Relaxed structures: amorphous Si66Zr19La15 oxynitride with 31% N

A learned potential made each cell by melting and quenching, and DFT then relaxed it at 0 K.

A cell of the glass, with its volume free (La6N20O43Si25Zr7), relaxed in r2SCAN+rVV10:
101
Lattice="10.87 0 0 0 10.87 0 0 0 10.87" pbc="T T T"
Zr 9.762 4.887 0.215
O 6.07 5.154 0.44
O 6.295 9.859 0.431
Si 7.969 10.307 0.549
O 9.709 0.039 0.553
N 1.992 9.862 0.567
O 1.999 6.245 0.73
Si 1.631 2.519 0.954
O 2.934 3.577 1.004
Si 6.591 3.727 1.075
O 8.281 3.641 1.153
N 0.495 3.892 1.163
O 9.206 6.519 1.282
Si 7.837 7.401 1.268
O 4.279 0.502 1.371
La 0.076 8.712 1.447
O 8.386 8.935 1.425
Si 1.957 4.827 1.479
Si 3.259 10.055 1.64
O 7.593 0.608 1.651
O 4.211 8.716 1.655
N 1.362 1.53 2.275
La 9.707 1.575 2.483
N 5.75 3.855 2.509
O 6.786 7.213 2.477
La 5.985 9.957 2.783
O 2.517 5.178 3.057
O 0.057 6.02 3.348
O 10.177 10.007 3.319
N 2.891 10.332 3.325
O 2.145 7.746 3.355
Si 2.367 1.113 3.532
Si 5.308 2.796 3.675
O 6.478 1.633 3.85
La 5.47 6.036 3.79
Si 1.571 6.28 3.808
N 3.757 2.165 3.955
Si 2.848 8.934 4.312
O 10.167 3.29 4.399
O 7.306 9.258 4.541
O 4.432 8.514 4.595
O 8.728 0.832 4.709
O 7.84 5.127 4.92
O 5.607 3.774 5.037
Zr 9.899 5.216 4.991
N 1.698 1.393 5.146
Zr 9.303 9.649 5.061
Si 7.313 1.387 5.245
O 10.11 7.707 5.325
Si 2.999 2.477 5.468
N 1.474 6.277 5.551
N 1.765 9.021 5.623
O 2.407 3.94 5.686
Si 7.031 4.052 5.857
O 6.12 0.523 5.996
Zr 10.36 2.206 6.082
Si 0.72 7.77 6.077
Zr 5.949 9.073 6.138
O 6.026 7.018 6.226
O 10.506 0.012 6.298
N 7.854 2.629 6.25
Si 2.429 5.27 6.583
O 4 2.181 6.727
O 3.977 5.694 6.699
Zr 1.638 10.781 6.749
N 10.22 4.379 6.852
O 7.947 9.704 6.897
N 4.005 10.372 6.932
Si 4.941 0.926 7.136
O 6.467 4.665 7.232
Si 5.451 5.981 7.381
O 1.069 2.087 7.532
O 0.321 7.847 7.619
O 1.715 5.131 8.023
Si 0.093 4.929 8.312
N 5.903 9.115 8.276
Si 7.592 9.219 8.443
Si 4.232 9.52 8.428
O 5.797 1.348 8.453
O 8.539 7.86 8.463
O 3.316 8.218 8.629
O 1.44 10.519 8.69
La 7.827 2.611 8.827
Si 10.139 7.716 8.901
N 9.907 1.221 8.972
N 5.433 6.22 9
Si 0.486 2.065 9.072
O 10.766 3.622 9.363
N 10.414 6.108 9.411
O 7.978 4.844 9.639
N 8.054 10.362 9.661
N 3.861 10.673 9.655
Si 9.792 10.574 9.756
N 10.44 9.007 9.929
Si 6.72 5.852 9.974
Si 2.206 10.858 10.084
N 1.591 1.646 10.324
Zr 5.454 0.652 10.556
La 3.815 7.296 10.578
O 7.176 7.276 10.675
O 6.245 2.559 10.824

A cell of the glass, with its volume free (La5N19O43Si25Zr7), relaxed in r2SCAN+rVV10:
99
Lattice="10.8477 0 0 0 10.8477 0 0 0 10.8477" pbc="T T T"
O 9.608 0.994 0.084
O 3.163 2.231 0.495
O 9.813 8.57 0.494
La 1.065 9.606 0.591
N 5.197 7.539 0.723
Si 9.319 7.149 1.095
N 0.688 2.466 1.227
N 1.803 4.976 1.215
O 4.825 9.915 1.241
Si 10.206 1.438 1.5
O 8.51 4.433 1.482
Zr 3.266 6.408 1.825
O 7.855 7.282 1.766
O 7.568 10.073 2.028
N 2.466 0.189 2.119
Si 3.192 1.676 2.118
O 2.763 8.427 2.114
O 6.791 2.792 2.213
O 10.481 6.788 2.167
O 10.422 0.028 2.312
O 4.826 1.47 2.26
Si 1.291 3.747 2.29
Zr 6.436 8.486 2.404
Si 3.573 9.833 2.384
O 9.194 2.105 2.62
Si 8.216 3.458 2.706
O 4.459 5.153 2.794
N 2.749 3.065 3.013
Si 5.967 1.932 3.375
N 0.145 4.307 3.381
Si 0.282 5.99 3.415
O 1.943 6.217 3.498
Zr 8.793 10.758 3.631
O 4.505 9.752 3.707
Si 4.001 3.952 3.828
O 8.999 8.828 4.052
O 8.215 3.955 4.201
O 6.231 7.793 4.262
N 7.025 1.016 4.367
N 5.191 2.95 4.469
N 10.78 6.699 4.932
O 1.767 10.218 5.046
O 10.083 0.655 5.159
O 3.49 4.768 5.224
O 3.226 7.777 5.198
Si 9.533 7.817 5.223
O 1.382 2.048 5.266
La 10.117 3.377 5.362
Zr 3.619 9.738 5.55
Si 0.815 0.574 5.551
Zr 1.992 6.454 5.64
O 8.265 6.909 5.718
Si 6.695 7.244 5.696
O 4.385 0.724 6.11
Zr 6.319 1.923 6.136
O 5.826 5.94 6.104
O 9.961 8.927 6.344
Si 4.546 5.086 6.527
O 1.245 4.14 6.916
O 6.487 8.372 6.895
La 3.018 2.291 7.078
O 1.169 0.497 7.22
O 7.957 2.94 7.163
O 4.973 3.66 7.159
O 3.39 5.943 7.319
O 1.27 8.008 7.437
O 3.99 8.85 7.463
O 6.589 0.498 7.588
Si 10.622 8.685 7.793
Si 5.439 8.507 8.109
N 10.356 2.257 8.306
Si 0.488 3.764 8.293
N 9.905 4.702 8.345
Si 8.899 3.26 8.447
O 9.724 7.493 8.446
Si 0.227 0.683 8.571
Zr 2.742 7.394 8.786
O 5.245 7.069 8.898
N 10.427 10.013 8.854
Si 5.752 0.44 8.97
O 4.463 1.414 8.984
Si 10.186 6.16 9.241
N 5.685 9.58 9.443
N 1.664 3.607 9.563
N 1.026 6.28 9.586
O 1.346 0.937 9.819
O 8.163 3.457 9.893
O 6.708 1.017 10.177
N 3.021 8.824 10.172
Si 1.99 5.127 10.407
N 3.569 5.788 10.389
Si 5.225 6.269 10.394
La 8.325 10.088 10.362
N 6.351 5.082 10.619
N 9.148 6.084 10.589
Si 1.661 2.301 10.67
La 5.499 2.815 10.842
Si 8 4.847 10.831
Si 4.591 8.976 10.751

A cell of the glass, with its volume free (La6N20O45Si25Zr8), relaxed in r2SCAN+rVV10:
104
Lattice="11.1228 0 0 0 11.1228 0 0 0 11.1228" pbc="T T T"
O 8.174 0.747 0.078
Si 0.36 9.981 0.067
O 3.108 8.169 0.225
Si 6.745 1.364 0.435
N 8.488 4.885 0.395
N 7.864 8.619 0.392
N 10.909 8.447 0.481
O 1.871 10.472 0.509
O 11.105 5.459 0.724
Zr 1.464 6.804 0.741
O 10.577 11.107 0.83
N 5.598 5.266 0.928
Si 7.015 4.328 0.971
La 2.394 1.843 1.306
Si 4.161 4.436 1.271
Si 9.361 8.381 1.31
Si 9.681 5.343 1.526
N 3.065 5.645 1.727
Zr 4.866 6.985 1.945
O 4.782 9.012 2.003
O 6.381 1.256 2.08
Zr 2.761 9.645 2.121
La 6.744 10.024 2.097
N 9.329 6.905 2.275
N 4.276 3.187 2.42
Si 10.489 10.922 2.49
O 3.434 0.367 2.629
N 7.065 3.668 2.602
O 1.722 7.87 2.654
N 9.265 9.627 2.666
N 9.755 4.258 2.825
Si 5.772 2.595 2.862
O 6.695 6.744 2.872
O 9.957 1.231 3.008
O 1.461 2.717 3.198
N 0.857 10.438 3.185
Si 8.197 6.882 3.57
Si 8.302 4.047 3.661
Zr 10.769 2.806 3.985
N 4.404 7.091 4.003
La 2.654 5.045 4.067
O 3.105 9.566 4.399
Si 8.643 9.592 4.357
O 5.736 2.177 4.499
O 7.626 10.85 4.538
N 7.829 8.157 4.621
Zr 0.853 8.744 4.555
N 7.972 5.479 4.688
La 2.395 0.752 4.801
O 5.063 4.777 4.842
Si 3.645 8.174 5.017
N 8.763 3.121 5.055
O 0.56 4.616 5.131
O 10.84 7.161 5.104
Zr 6.03 6.64 5.191
O 10.021 9.898 5.205
O 3.256 2.92 5.262
Si 4.799 3.265 5.331
O 0.088 1.323 5.415
O 2.281 7.472 5.477
Si 0.07 5.887 6.04
Si 8.59 4.506 6.08
O 4.887 8.393 6.148
La 7.53 1.358 6.234
O 1.052 10.208 6.216
Si 10.776 11.064 6.168
O 9.79 5.394 6.764
O 5.333 3.282 6.856
O 9.609 0.318 7.238
O 1.037 6.194 7.299
N 5.696 6.169 7.274
O 4.915 10.631 7.257
O 7.942 3.915 7.43
Si 4.884 4.672 7.657
O 3.25 4.793 7.738
Si 4.934 9.059 7.68
O 1.148 1.345 7.97
Si 1.828 5.352 8.471
O 3.627 8.503 8.485
O 7.209 0.839 8.555
O 6.185 9.107 8.843
N 0.707 4.151 8.888
Si 0.529 2.538 9.009
Si 6.036 6.296 8.985
Zr 5.135 0.367 9.098
O 4.671 2.226 9.14
N 5.638 4.656 9.192
O 8.738 9.498 9.164
Si 1.642 0.408 9.254
Zr 8.986 0.361 9.322
O 10.045 2.24 9.263
La 9.328 4.626 9.269
O 7.53 6.942 9.285
O 3.142 11.057 9.302
O 0.392 10.476 9.583
N 2.205 6.413 9.775
Si 3.443 7.561 9.84
Si 7.609 8.549 9.819
O 5.01 7.077 10.006
Si 5.13 3.398 10.146
O 1.337 1.733 10.263
O 5.673 0.22 11.05
O 3.721 3.608 11.008
N 6.455 2.945 11.12

A cell of the glass, with its volume free (La6N20O45Si26Zr7), relaxed in r2SCAN+rVV10:
104
Lattice="11.1461 0 0 0 11.1461 0 0 0 11.1461" pbc="T T T"
La 8.074 5.955 0.085
Si 8.819 9.366 0.062
Si 4.252 5.312 0.307
O 9.562 10.903 0.404
Si 10.69 7.741 0.489
O 1.036 8.356 0.466
La 3.378 8.887 0.51
O 7.528 8.44 0.682
Si 1.539 3.654 0.83
N 3.183 4.104 0.796
N 10.315 6.183 0.966
Si 8.939 1.151 1.12
N 1.693 1.911 1.13
N 5.659 5.56 1.117
Zr 3.798 2.01 1.176
O 9.86 8.83 1.458
O 5.085 8.215 1.575
O 4.832 0.259 1.686
N 7.473 1.218 1.855
La 0.478 10.38 1.948
N 0.47 4.052 2.142
Si 6.59 8.455 2.054
O 10.163 1.28 2.256
O 7.771 4.656 2.264
Si 10.938 5.599 2.412
Si 6.294 0.19 2.454
Si 6.462 5.602 2.567
O 2.535 9.285 2.773
O 7.126 7.097 2.861
O 1.111 6.394 3.018
N 6.735 9.808 3.004
N 4.442 2.678 3.05
Zr 0.335 2.383 3.387
O 9.933 5.824 3.712
O 1.238 0.637 3.78
La 7.787 2.912 3.8
O 3.023 4.813 3.925
O 6.109 0.901 4.04
Si 4.413 4.054 4.045
O 0.354 8.935 3.999
N 5.726 5.156 4.072
Si 2.041 8.751 4.205
Si 1.942 5.926 4.321
Si 4.7 1.675 4.425
O 9.918 2.69 4.579
O 2.633 7.319 4.722
O 8.985 8.861 4.928
O 3.856 0.511 5.091
Zr 9.127 6.742 5.237
Si 10.54 9.247 5.319
La 6.526 9.795 5.39
N 4.673 3.051 5.453
O 7.963 4.944 5.453
O 1.138 5.203 5.56
Si 6.453 5.61 5.611
O 2.222 9.605 5.55
Zr 1.968 0.375 5.715
O 1.322 2.547 5.666
N 6.955 7.23 5.932
O 10.764 10.747 5.876
O 7.507 1.623 6.172
O 10.823 7.901 6.239
Si 1.487 3.923 6.57
La 9.978 1.718 6.742
O 4.816 9.273 6.821
N 5.482 5.135 6.938
Si 4.535 3.673 7.017
N 2.921 4.141 7.491
O 9.012 6.776 7.504
Si 7.525 7.417 7.522
Si 6.846 1.685 7.642
O 0.165 3.854 7.597
O 2.017 0.385 7.729
O 7.619 9.025 7.807
O 6.504 0.147 8.072
N 5.54 2.699 8.082
Si 4.263 8.762 8.22
N 3.976 7.074 8.322
Si 5.283 5.99 8.409
Zr 10.674 7.759 8.409
O 0.477 9.454 8.431
O 8.187 2.123 8.535
O 10.863 1.419 8.75
O 6.728 6.708 8.778
N 0.602 6.095 8.945
Si 6.811 9.954 8.935
Si 1.678 10.439 8.868
O 2.996 9.447 9.011
Si 11.114 4.503 9.144
Zr 2.621 5.705 9.135
O 9.467 4.36 9.384
O 5.439 9.196 9.361
Si 5.567 3.318 9.699
N 4.791 4.872 9.683
Si 8.573 3.022 9.85
O 7.804 10.209 10.132
O 7.123 3.731 10.177
N 9.659 8.134 10.239
N 0.879 3.696 10.327
O 1.45 11.009 10.388
Zr 0.228 1.616 10.551
O 4.957 2.249 10.696
O 3.251 6.544 10.966
N 9.356 2.308 11.103

A cell of the glass, with its volume free (La6N20O43Si25Zr7), relaxed in r2SCAN+rVV10:
101
Lattice="11.0252 0 0 0 11.0252 0 0 0 11.0252" pbc="T T T"
O 6.099 2.85 0.078
N 4.736 0.578 0.364
La 1.764 3.561 0.362
O 2.481 6.555 0.379
N 5.375 8.826 0.393
O 8.436 1.991 0.522
O 1.973 0.348 0.72
Si 9.975 1.548 0.839
Zr 6.855 7.295 0.82
Si 9.876 7.5 0.882
Si 4.992 2.174 1.056
Si 8.324 10.149 1.078
O 3.665 3.001 1.312
N 8.521 8.466 1.302
N 9.861 10.924 1.292
Si 5.205 10.201 1.396
N 0.39 8.071 1.458
La 7.709 3.964 1.557
Zr 0.683 10.139 1.567
O 9.476 6.062 1.776
Si 1.709 6.986 1.756
N 10.83 2.517 1.874
N 6.906 10.703 1.952
O 0.945 5.525 2.086
O 6.123 5.869 2.161
O 5.847 2.088 2.484
N 4.083 10.084 2.635
Si 10.586 5.726 2.945
O 2.569 7.389 3.021
Si 6.77 0.881 3.158
O 1.001 10.528 3.429
Si 0.134 2.887 3.469
O 1.733 3.238 3.566
O 10.24 4.318 3.696
Si 5.842 5.65 3.76
N 7.973 1.846 3.978
O 6.926 4.37 3.976
O 4.344 5.006 4.044
Zr 2.93 10.798 3.988
O 10.6 6.795 4.123
O 5.927 0.264 4.413
O 9.392 10.472 4.507
N 6.089 7.056 4.605
O 3.712 1.656 4.699
Si 9.228 0.978 4.884
N 10.674 1.956 4.862
Si 7.294 3.151 5.021
Zr 3.09 3.683 5.03
La 3.55 7.378 5.116
La 0.008 8.967 5.11
O 2.528 9.426 5.323
Si 5.095 1.141 5.47
N 5.902 2.595 5.926
Si 6.973 7.552 5.944
O 1.247 3.77 6.013
La 9.982 5.468 6.106
O 8.619 7.54 6.079
N 8.342 3.703 6.179
Si 0.486 2.367 6.346
O 1.283 7.206 6.303
O 6.529 9.102 6.394
O 8.748 1.028 6.483
O 3.355 5.349 6.489
N 4.629 0.13 6.727
O 1.393 1.077 6.778
Si 8.81 2.487 7.236
N 3.54 2.911 7.222
O 6.436 6.633 7.183
Si 5.766 10.096 7.443
Si 5.251 2.9 7.509
N 10.488 2.8 7.652
O 10.88 8.769 7.743
Si 0.884 7.509 7.839
Zr 3.012 0.916 7.92
Si 3.442 4.52 7.888
O 5.225 4.428 8.173
O 0.083 6.084 8.198
O 6.959 10.763 8.321
O 8.695 5.565 8.4
O 4.901 9.157 8.467
La 8.65 8.97 8.602
O 5.546 1.851 8.66
N 8.364 2.477 8.897
Zr 6.746 5.762 8.917
O 2.054 7.627 8.96
Si 10.008 2.84 9.298
N 2.663 4.918 9.295
Si 9.983 5.815 9.381
O 2.973 10.565 9.4
O 4.469 6.903 9.698
N 6.903 7.696 9.68
O 2.824 1.95 9.834
Si 2.877 6.491 9.816
Si 5.333 8.336 9.785
Zr 7.033 1.26 9.939
O 10.324 4.314 10.033
N 9.884 7.173 10.284
O 10.732 1.82 10.36
O 8.016 10.492 10.516
Si 3.146 0.552 10.651
O 7.299 5.477 10.922

A cell of the glass, with its volume free (La5N19O43Si25Zr7), relaxed in r2SCAN+rVV10:
99
Lattice="10.8454 0 0 0 10.8454 0 0 0 10.8454" pbc="T T T"
Zr 4.407 9.143 0.082
N 3.496 0.595 0.253
O 6.254 10.174 0.272
La 7.336 1.43 0.385
Si 1.914 3.881 0.702
O 0.244 8.436 0.772
Si 4.313 1.987 0.857
Si 10.013 2.646 0.917
La 1.265 10.591 0.925
O 7.063 4.337 1.115
N 8.411 8.666 1.132
O 3.283 3.182 1.201
O 1.773 5.401 1.233
Zr 6.044 6.247 1.167
O 0.735 2.863 1.291
N 2.886 8.767 1.507
Si 6.939 9.312 1.503
N 5.579 8.312 1.843
N 5.586 1.823 1.93
Si 9.873 8.605 1.931
Zr 1.516 7.214 2.004
N 8.981 2.233 2.151
O 10.354 10.061 2.579
O 7.182 10.538 2.589
O 4.884 5.41 2.73
O 7.258 6.445 2.878
N 10.396 7.268 2.866
Si 6.005 0.757 3.161
Zr 4.124 8.765 3.32
La 7.421 3.906 3.409
N 4.621 10.757 3.626
O 2.848 4.138 3.81
O 2.355 7.674 3.906
La 9.268 0.708 4.081
Si 4.347 4.697 4.141
O 2.447 1.612 4.218
Si 6.932 7.159 4.321
N 6.933 1.419 4.397
O 0.494 3.52 4.549
Si 9.938 7.207 4.481
Si 3.515 0.501 4.748
N 5.429 3.546 4.708
N 8.39 8.113 4.683
O 2.608 9.94 4.749
Si 2.069 3.11 4.783
N 5.429 7.843 4.793
N 9.562 5.672 5.21
O 0.331 7.903 5.332
Si 1.864 8.542 5.342
O 4.023 5.693 5.401
O 7.004 5.848 5.36
Si 5.918 2.169 5.522
O 9.021 3.073 5.617
Si 10.294 4.182 5.588
O 0.125 0.785 5.689
Si 4.512 7.074 6.043
N 4.472 1.205 6.102
O 3.094 7.954 6.343
Si 8.255 8.701 6.314
N 2.492 3.221 6.419
Si 8.25 5.936 6.445
O 9.466 9.772 6.544
O 6.933 9.628 6.573
O 1.319 9.492 6.813
Si 0.038 10.533 6.82
N 6.855 2.092 6.998
Si 8.253 3.018 7.141
O 10.834 4.326 7.091
Si 3.672 2.322 7.179
N 8.315 7.354 7.318
O 8.09 4.623 7.381
O 5.11 6.884 7.571
Zr 6.462 0.18 7.835
O 4.624 3.415 8.007
Zr 1.685 4.333 8.04
O 2.192 6.143 7.997
O 9.314 2.406 8.21
O 10.78 0.211 8.376
O 2.907 1.487 8.379
Zr 1.876 8.098 8.377
O 4.744 10.479 8.903
Si 9.517 1.011 9.016
O 0.112 7.88 8.955
N 8.061 0.156 9.076
Si 4.895 6.766 9.192
Si 3.34 0.33 9.41
Si 5.415 3.792 9.409
O 7.103 3.634 9.508
O 2.283 9.926 9.538
O 3.56 7.672 9.613
La 8.815 8.14 9.581
O 1.756 3.787 9.947
N 5.018 5.297 10.017
O 5.897 7.697 10.139
O 5.124 2.457 10.316
O 7.956 6.124 10.472
O 10.029 1.36 10.593
Si 7.969 4.548 10.602
O 9.424 3.86 10.802
